Relaxed structures: amorphous Hf78Zr12Si10 oxynitride with 21% N

A learned potential made each cell by melting and quenching, and DFT then relaxed it at 0 K.

A cell of the glass, with its volume free (Hf28N14O51Si4Zr4), relaxed in r2SCAN+rVV10:
101
Lattice="10.8745 0 0 0 10.8745 0 0 0 10.8745" pbc="T T T"
Hf 4.764 6.841 0.181
O 5.078 8.783 0.528
O 6.779 0.002 0.559
Hf 2.867 2.313 0.606
O 0.781 2.363 0.579
N 3.757 0.46 0.676
O 8.56 2.917 0.66
Hf 6.576 3.639 0.718
O 4.465 3.358 1.321
N 3.136 6.428 1.287
O 8.733 6.532 1.261
Si 6.197 9.607 1.394
O 1.923 4.344 1.465
O 0.522 7.291 1.524
N 5.766 5.665 1.58
O 2.485 9.247 1.64
Hf 8.47 1.125 1.735
Hf 9.657 8.342 1.779
O 7.39 8.609 1.792
O 9.978 10.238 2.223
N 6.919 2.336 2.468
Hf 3.85 4.835 2.557
O 2.347 1.723 2.657
Hf 0.827 3.153 2.679
Zr 7.175 6.683 2.739
Hf 2.185 7.628 2.705
O 5.463 10.201 2.738
Hf 3.36 10.715 2.727
O 10.08 1.92 2.799
O 8.947 7.827 3.626
O 8.168 0.258 3.765
O 10.767 4.61 3.84
O 8.174 5.219 3.84
Hf 10.42 0.236 4.041
O 3.154 6.274 3.996
N 1.563 10.618 3.965
Hf 7.119 3.377 4.125
O 5.37 4.526 4.148
O 6.03 7.567 4.053
O 3.402 8.759 4.094
N 2.439 3.737 4.213
Hf 6.271 0.31 4.426
O 0.872 7.597 4.356
O 4.174 0.71 4.46
Si 9.432 4.799 4.854
Zr 2.379 1.641 4.953
O 0.325 1.768 5.218
Zr 1.472 5.366 5.186
Hf 4.531 7.32 5.252
Hf 9.89 7.869 5.27
N 6.198 2.133 5.436
N 8.792 3.409 5.57
Zr 1.905 9.284 5.573
N 10.674 9.793 5.793
Hf 4.685 3.808 5.934
N 10.056 5.993 5.869
O 6.048 9.994 6.036
O 3.664 5.603 6.399
O 2.468 0.119 6.501
O 8.842 0.769 6.65
O 3.286 2.593 6.684
O 8.56 8.859 6.709
Hf 10.217 2.564 6.834
N 0.784 4.107 6.778
O 6.114 6.945 6.765
N 3.719 8.512 6.818
O 1.349 7.059 6.951
Si 9.52 10.203 6.957
Hf 4.314 10.559 7.212
Hf 7.112 2.298 7.336
N 6.074 4.017 7.35
Hf 6.747 8.636 7.587
O 5.579 1.191 7.943
Hf 0.025 5.783 7.888
Hf 3.142 6.827 8.105
O 8.888 5.667 8.24
Hf 2.174 3.286 8.263
Hf 6.76 5.607 8.336
O 8.858 2.745 8.434
O 9.919 10.138 8.498
O 0.532 2.208 8.62
O 5.792 9.804 8.811
N 2.015 5.218 9.021
O 3.496 10.689 9.018
O 4.875 6.197 9.133
O 7.412 7.553 9.151
O 3.408 2.49 9.61
O 10.872 7 9.585
O 2.845 7.777 9.896
Hf 5.284 0.667 9.975
Hf 8.928 6.56 10.15
Si 10.098 10.165 10.103
O 6.194 2.402 10.154
Hf 10.061 2.736 10.204
O 7.297 5.083 10.226
O 0.806 10.13 10.378
O 10.447 4.735 10.458
Hf 2.677 9.716 10.546
O 9.454 0.674 10.689
O 9.355 8.825 10.698
Hf 1.313 5.929 10.861

A cell of the glass, with its volume free (Hf29N14O53Si3Zr5), relaxed in r2SCAN+rVV10:
104
Lattice="10.8455 0 0 0 10.8455 0 0 0 10.8455" pbc="T T T"
Hf 1.579 0.883 0.035
Hf 1.929 5.788 0.045
O 9.501 6.385 0.142
N 8.58 9.207 0.182
O 6.109 8.44 0.293
O 0.164 10.143 0.384
O 10.539 1.835 0.497
Hf 3.833 3.292 0.507
O 6.571 5.84 0.473
O 3.457 7.285 0.702
Hf 4.011 9.301 0.698
Hf 10.184 3.801 0.759
O 5.808 3.029 0.868
Hf 9.256 0.316 1.009
O 0.509 7.756 1.186
Hf 6.378 1.038 1.408
Si 7.424 8.688 1.372
O 0.676 5.209 1.501
N 2.514 10.428 1.549
O 2.308 2.373 1.603
O 3.152 4.923 1.705
Hf 6.937 4.435 1.923
Hf 9.921 6.612 2.23
O 8.083 7.492 2.234
Zr 0.914 9.379 2.342
O 8.105 1.719 2.356
N 8.941 4.749 2.381
O 4.8 8.679 2.446
N 7.153 10.051 2.382
O 4.771 1.187 2.48
O 0.055 3.129 2.755
O 10.121 10.565 2.759
O 5.609 5.592 2.929
Hf 3.964 6.785 2.861
Hf 2.977 0.948 3.135
Hf 1.894 4.141 3.169
Si 9.964 4.151 3.638
O 2.353 8.106 3.561
O 10.474 8.103 3.677
O 6.475 3.359 3.774
N 0.186 5.453 4.049
Zr 5.938 9.365 4.134
O 3.254 5.384 4.196
O 1.531 10.384 4.223
N 2.583 2.577 4.258
Hf 9.34 9.725 4.445
O 3.98 10.234 4.368
Hf 7.894 1.941 4.452
O 4.899 7.506 4.61
Si 2.682 9.288 4.729
N 9.204 3.383 4.854
Zr 5.255 4.727 4.888
O 7.794 8.628 4.894
O 6.397 0.465 4.961
Hf 0.217 7.019 5.389
O 9.133 0.53 5.515
O 6.889 5.453 5.771
O 10.137 8.972 6.149
Hf 2.589 2.09 6.211
O 4.651 3.085 6.158
O 9.355 6.43 6.279
N 2.71 8.641 6.26
Hf 8.468 4.411 6.404
O 7.33 2.645 6.512
Hf 5.714 1.327 6.649
O 0.74 1.435 6.644
O 6.151 8.684 6.618
O 4.374 5.57 6.705
Hf 4.543 7.572 6.665
Hf 8.107 8.135 6.993
N 3.77 0.701 7.051
O 10.604 4.203 7.091
O 1.158 6.736 7.14
Hf 10.221 0.115 7.492
O 2.398 3.467 7.656
Hf 4.395 4.125 8.122
O 8.463 9.837 8.063
O 6.082 0.108 8.246
Hf 2.077 8.479 8.224
O 9.337 1.874 8.263
Hf 0.552 2.834 8.35
Hf 10.695 5.771 8.336
O 8.591 4.655 8.454
O 5.624 2.517 8.65
O 0.259 9.372 8.58
O 9.352 7.278 8.682
N 3.984 7.805 8.694
O 5.996 5.232 8.856
O 6.959 7.657 8.879
Hf 4.142 0.55 9.026
O 0.653 0.941 9.079
Zr 7.684 2.522 9.238
O 1.132 7.114 9.585
Hf 7.044 9.8 9.593
O 2.796 10.008 9.742
N 0.517 4.365 9.83
Hf 7.886 5.982 9.761
N 3.132 1.986 9.995
N 3.606 4.902 9.971
Zr 5.003 6.63 10.006
Hf 10.332 8.381 10.252
N 7.692 0.896 10.509
O 8.264 3.792 10.798
O 5.267 10.739 10.769

A cell of the glass, with its volume free (Hf29N14O53Si4Zr4), relaxed in r2SCAN+rVV10:
104
Lattice="10.8894 0 0 0 10.8894 0 0 0 10.8894" pbc="T T T"
O 4.176 9.766 0.005
Hf 1.49 4.949 0.276
O 6.778 10.346 0.382
O 2.811 3.207 0.48
O 1.702 8.371 0.592
O 9.183 1.807 0.767
O 5.936 4.566 0.833
Hf 4.814 2.905 0.875
Si 9.51 6.778 0.928
Hf 5.654 8.687 1.019
O 4.973 6.816 1.112
N 0.39 3.531 1.38
Hf 2.865 9.899 1.483
Hf 7.507 0.99 1.634
Hf 9.261 3.729 1.597
O 8.967 10.216 1.604
N 8.476 5.701 1.77
O 1.72 6.214 1.935
Si 1.035 7.675 2.001
O 5.342 1.372 2.071
O 2.035 0.607 2.343
Hf 1.944 2.648 2.324
N 10.226 7.582 2.266
Hf 6.433 5.893 2.425
O 7.633 2.835 2.586
O 3.854 3.492 2.661
N 6.691 7.951 2.706
N 4.414 9.562 2.777
O 1.577 8.926 2.975
Zr 8.295 9.26 3.338
N 7.157 0.02 3.527
O 1.573 4.131 3.732
N 9.668 4.096 3.829
O 4.612 6.055 3.771
Hf 5.273 0.513 3.855
Hf 9.352 6.233 3.864
O 0.495 1.857 3.994
Zr 0.779 10.608 3.996
Hf 4.763 7.991 4.2
N 7.223 5.29 4.349
Si 0.202 3.454 4.368
Hf 7.738 3.285 4.543
Hf 3.498 4.445 4.513
O 9.999 9.792 4.52
O 8.339 7.75 4.743
O 5.975 2.271 4.829
O 3.215 2.48 5.091
N 10.641 6.827 5.339
O 3.28 8.525 5.384
O 1.682 10.876 5.702
O 4.518 0.309 5.822
O 8.94 2.223 5.92
O 5.838 7.729 5.868
O 0.542 3.591 5.952
O 2.513 5.375 6.012
O 4.883 4.419 6.183
Hf 6.481 5.785 6.243
Hf 9.431 8.286 6.37
Hf 1.723 1.97 6.491
Hf 4.909 2.236 6.602
O 7.643 9.576 6.586
O 7.38 3.974 6.743
Hf 0.519 5.638 6.726
Zr 3.256 9.826 6.849
Si 8.891 3.325 7.172
O 10.088 10.072 7.231
O 7.904 6.976 7.424
Zr 8.37 0.364 7.634
N 9.779 4.666 7.614
N 3.09 3.003 7.66
O 0.287 1.713 7.932
Hf 3.5 5.075 7.877
Hf 6.385 8.399 7.871
O 2.507 0.564 8.041
O 5.08 6.44 7.955
N 6.112 1.489 8.106
O 10.384 7.26 8.051
O 4.854 9.72 8.137
O 1.767 6.152 8.23
O 1.858 9.009 8.232
N 8.599 2.364 8.495
Hf 0.584 10.631 8.664
O 7.438 9.913 8.989
Hf 9.083 5.868 9.079
Hf 6.921 3.251 9.335
O 4.954 3.997 9.303
O 7.146 5.33 9.329
O 9.523 0.354 9.447
Hf 2.476 2.184 9.496
Hf 1.058 7.619 9.477
Hf 5.531 0.155 9.633
O 0.996 3.645 9.609
Hf 10.221 2.368 9.887
O 6.02 7.912 9.915
O 10.695 9.149 9.927
O 3.214 5.715 10.091
Hf 5.302 5.97 10.153
O 1.053 0.952 10.304
O 4.141 1.42 10.366
O 9.011 4.044 10.396
Hf 8.833 9.674 10.558
N 10.704 6.214 10.652
O 6.579 2.004 10.843
O 8.575 7.669 10.763

A cell of the glass, with its volume free (Hf28N14O51Si4Zr4), relaxed in r2SCAN+rVV10:
101
Lattice="10.7958 0 0 0 10.7958 0 0 0 10.7958" pbc="T T T"
O 8.264 6.386 0.07
Hf 3.882 5.724 0.384
Hf 1.819 8.418 0.423
O 2.308 1.984 0.504
Si 6.934 7.152 0.642
O 8.96 0.632 0.726
O 6.431 1.733 0.654
Hf 4.446 1.79 0.783
Hf 7.118 10.445 0.844
O 0.137 5.215 0.901
N 4.994 10.363 0.938
O 10.706 7.866 1.032
Zr 0.722 3.279 1.052
O 2.258 6.69 1.528
Hf 8.134 2.386 1.591
O 7.473 8.536 1.593
O 6.735 6.333 2.121
O 2.533 9.266 2.101
O 10.09 2.794 2.369
O 4.302 5.586 2.359
O 2.125 3.561 2.533
Hf 0.062 6.557 2.626
O 7.366 0.506 2.689
O 3.349 1.146 2.674
O 4.764 3.113 2.693
O 4.928 8.128 2.682
Zr 4.168 10.054 2.828
N 7.58 3.652 3.03
O 9.172 5.82 3.119
Si 3.27 2.692 3.234
Hf 5.948 4.724 3.316
Hf 3.259 7.082 3.324
Hf 6.872 7.893 3.46
Hf 9.434 4.008 4.001
O 0.562 5.006 4.02
O 1.225 7.671 3.957
O 8.785 8.187 4.087
Hf 7.219 0.854 4.628
O 6.159 6.423 4.646
O 3.452 8.777 4.585
O 6.147 9.552 4.632
O 5.216 1.187 4.718
N 3.166 2.845 4.942
O 3.35 5.819 4.943
N 8.659 2.296 5.112
O 0.826 0.211 5.164
O 8.778 10.482 5.287
Hf 1.802 4.546 5.439
Hf 1.578 9.148 5.391
Si 4.778 2.543 5.529
N 5.857 3.853 5.476
Si 8.954 8.895 5.494
O 9.011 4.822 5.905
N 0.559 2.85 6.095
Hf 10.016 1.152 6.205
O 10.399 8.597 6.185
Zr 4.788 9.324 6.213
O 3.163 10.478 6.304
Hf 5.366 5.775 6.401
Hf 2.213 1.495 6.467
O 7.837 8.273 6.554
O 6.915 1.361 6.706
Hf 7.645 3.353 6.688
O 4.401 7.49 7.036
O 4.391 2.111 7.078
O 1.219 5.374 7.218
O 1.829 8.327 7.239
Hf 8.86 6.322 7.271
O 3.915 4.997 7.547
N 7.034 5.59 7.639
O 0.89 0.352 7.703
O 9.29 2.375 7.814
O 9.236 10.45 7.895
N 5.591 9.857 8.048
Hf 0.216 3.619 8.112
N 2.104 2.621 8.233
Hf 2.697 6.68 8.265
Hf 0.146 9.139 8.308
Hf 5.9 1.169 8.451
Hf 7.66 9.186 8.461
O 6.452 3.194 8.596
N 9.514 5.1 8.806
N 9.272 7.905 8.789
Hf 3.82 3.443 8.856
O 1.017 7.482 9.436
N 4.17 1.276 9.549
O 7.403 0.183 9.57
Hf 1.84 1.018 9.626
Zr 9.497 1.038 9.637
Hf 7.429 4.77 9.658
O 2.578 5.05 9.695
Hf 4.559 9.403 9.883
N 0.138 2.443 9.956
O 2.597 9.907 9.995
O 0.153 10.347 9.989
N 3.625 7.543 10.063
Hf 10.146 6.529 10.224
O 6.588 8.467 10.215
O 5.912 5.998 10.613
O 8.338 3.354 10.674
O 4.484 3.751 10.781

A cell of the glass, with its volume free (Hf29N14O53Si3Zr5), relaxed in r2SCAN+rVV10:
104
Lattice="10.9176 0 0 0 10.9176 0 0 0 10.9176" pbc="T T T"
O 4.655 7.187 0.015
O 4.008 4.376 0.292
O 7.607 8.092 0.345
Hf 2.687 9.624 0.255
O 0.915 5.022 0.382
O 10.821 1.197 0.572
Hf 3.637 2.471 0.779
Hf 0.014 3.288 0.86
Hf 2.867 6.014 0.855
Si 8.454 5.474 1.157
Hf 0.081 7.896 1.178
O 8.931 3.914 1.491
Hf 5.92 7.901 1.457
O 9.744 9.468 1.485
O 6.227 9.904 1.523
O 5.114 1.271 1.647
Zr 7.196 0.767 1.675
O 1.734 2.418 1.667
N 9.747 6.369 1.746
O 7.043 5.946 1.91
O 3.908 9.146 1.939
O 1.378 9.534 1.987
Hf 10.729 0.024 2.252
O 4.105 6.512 2.417
O 9.025 1.206 2.488
N 1.485 6.687 2.623
O 6.854 2.752 2.806
N 3.848 3.294 2.873
O 10.915 3.552 3.107
Zr 4.771 10.757 3.101
Hf 2.749 8.125 3.37
Hf 10.67 5.848 3.478
O 2.832 0.684 3.638
Hf 1.991 2.55 3.638
Si 5.409 3.002 3.615
Zr 8.854 3.078 3.551
O 6.092 7.823 3.568
O 6.713 10.878 3.684
Hf 3.786 5.2 3.959
Hf 6.999 5.924 3.967
N 0.093 0.125 4.31
N 9.804 7.554 4.336
N 5.634 4.517 4.43
N 8.766 5.009 4.397
O 5.209 1.686 4.564
O 3.992 9.632 4.707
O 2.144 4.267 4.755
N 3.606 6.989 4.956
O 1.52 8.694 5.065
O 8.401 2.018 5.177
Hf 10.255 9.295 5.211
Zr 2.132 10.764 5.429
Hf 6.871 0.731 5.54
Hf 5.379 8.116 5.504
O 1.418 1.869 5.626
O 0.345 5.82 5.814
O 7.074 6.859 5.855
N 8.723 10.491 5.927
Hf 9.197 6.472 6.003
Hf 10.141 1.148 6.294
Hf 2.013 6.86 6.288
O 10.286 3.218 6.375
N 6.247 9.731 6.407
Hf 1.38 3.77 6.647
O 0.424 10.299 6.858
O 9.681 8.257 7.071
O 5.711 1.25 7.226
O 2.797 5.247 7.157
O 4.368 8.156 7.329
O 3.005 0.103 7.357
Hf 7.94 9.676 7.617
O 2.797 2.76 7.709
O 8.822 5.423 7.703
Hf 4.835 10.225 7.854
N 8.639 1.349 8.005
Hf 9.382 3.493 8.18
N 1.612 7.596 8.16
O 0.236 1.567 8.332
O 0.341 4.544 8.335
Hf 0.234 9 8.495
O 7.292 3.636 8.586
O 5.095 5.667 8.651
O 7.662 7.78 8.717
Zr 7.101 5.677 8.807
Hf 2.113 1.227 8.981
Hf 6.671 1.695 8.954
Hf 3.735 4.038 9.012
O 6.481 10.481 8.984
Hf 3.723 7.366 9.09
O 9.135 9.762 9.435
Hf 0.714 6.084 9.517
O 3.898 9.358 9.546
O 4.909 2.453 9.729
O 2.705 5.671 9.65
O 1.043 10.341 9.741
Hf 9.724 0.892 9.809
N 10.214 7.584 10.036
Si 8.612 8.206 10.036
O 2.227 2.922 10.088
O 9.848 3.023 10.07
O 8.083 5.525 10.49
O 7.84 1.171 10.692
O 3.043 0.648 10.793
N 1.915 7.695 10.894

A cell of the glass, with its volume free (Hf29N14O53Si4Zr4), relaxed in r2SCAN+rVV10:
104
Lattice="10.882 0 0 0 10.882 0 0 0 10.882" pbc="T T T"
O 2.726 5.876 0.031
O 1.409 10.512 0.166
O 9.595 2.193 0.314
O 5.15 4.369 0.39
O 9.362 6.012 0.36
O 4.601 8.14 0.357
Hf 9.829 8.114 0.38
O 3.257 2.516 0.518
Hf 5.855 9.684 0.453
Hf 7.521 1.826 0.907
Hf 4.634 6.257 0.892
O 7.821 4.121 0.996
Hf 9.977 4.178 1.02
Hf 10.508 0.408 1.139
Hf 2.723 8.919 1.066
N 3.975 10.597 1.295
O 1.091 4.191 1.469
O 0.904 7.573 1.564
N 7.939 8.009 1.563
Hf 4.468 3.255 1.926
N 10.111 9.508 2.026
Hf 7.893 6.136 2.094
O 8.628 0.749 2.332
O 0.688 1.393 2.424
Zr 1.736 5.888 2.385
O 3.415 7.294 2.376
N 6.099 2.087 2.456
O 5.921 6.204 2.49
O 6.285 10.006 2.482
O 9.924 5.445 2.702
O 1.858 9.735 2.716
Hf 8.269 9.562 2.908
N 3.563 4.815 2.961
Zr 4.819 0.403 3.171
O 3.409 2.034 3.337
O 8.727 3.361 3.366
Hf 0.389 8.575 3.494
Hf 1.718 0.547 3.885
Si 9.346 4.685 4.098
O 0.998 6.717 4.139
Zr 7.676 1.765 4.233
Hf 4.67 6.733 4.179
O 8.165 5.843 4.35
O 9.362 8.524 4.475
O 3.453 10.612 4.603
O 8.052 10.657 4.693
Hf 3.223 3.631 4.772
O 5.89 0.735 4.873
O 6.214 8.042 4.918
N 0.764 9.96 5.056
N 10.539 4.312 5.195
O 3.369 7.78 5.161
O 9.881 1.455 5.282
O 1.53 2.233 5.27
O 4.806 5.102 5.355
Si 10.835 2.735 5.67
Hf 9.727 10.225 5.846
O 7.51 2.734 5.945
Hf 6.247 9.874 5.923
O 2.319 4.836 6.037
Hf 8.038 7.252 6.098
Zr 0.765 6.177 6.214
Hf 2.743 9.402 6.202
O 3.908 2.747 6.395
N 9.763 6.588 6.89
N 7.958 9.227 6.852
N 4.551 9.802 7.118
O 0.218 2.698 7.294
Hf 4.291 4.739 7.344
O 1.652 8.064 7.328
Hf 2.264 2.02 7.584
O 1.903 10.859 7.592
O 6.882 6.711 7.691
O 6.441 0.513 7.829
O 10.184 10.019 7.763
Hf 7.254 2.458 7.859
O 5.908 3.986 8.213
O 1.016 5.66 8.196
Si 4.918 0.05 8.285
O 4.015 6.419 8.259
O 8.813 1.229 8.478
O 3.896 1.328 8.568
O 2.947 3.824 8.598
N 8.611 4.017 8.842
Hf 9.978 6.14 8.909
Hf 8.309 10.003 8.873
Hf 10.152 2.584 9.095
Hf 2.307 7.015 9.072
Hf 0.784 9.613 9.073
Si 7.034 7.434 9.155
N 8.659 7.819 9.429
O 6.447 8.938 9.365
N 1.328 1.947 9.611
N 0.349 7.677 9.743
O 2.678 8.901 9.787
O 4.85 10.676 9.894
Hf 6.909 4.418 9.992
O 6.683 2.398 10.07
O 0.025 4.329 10.075
Hf 1.999 3.787 10.349
O 6.38 6.409 10.318
O 9.95 10.077 10.269
Hf 3.076 0.748 10.496
O 7.477 10.869 10.852
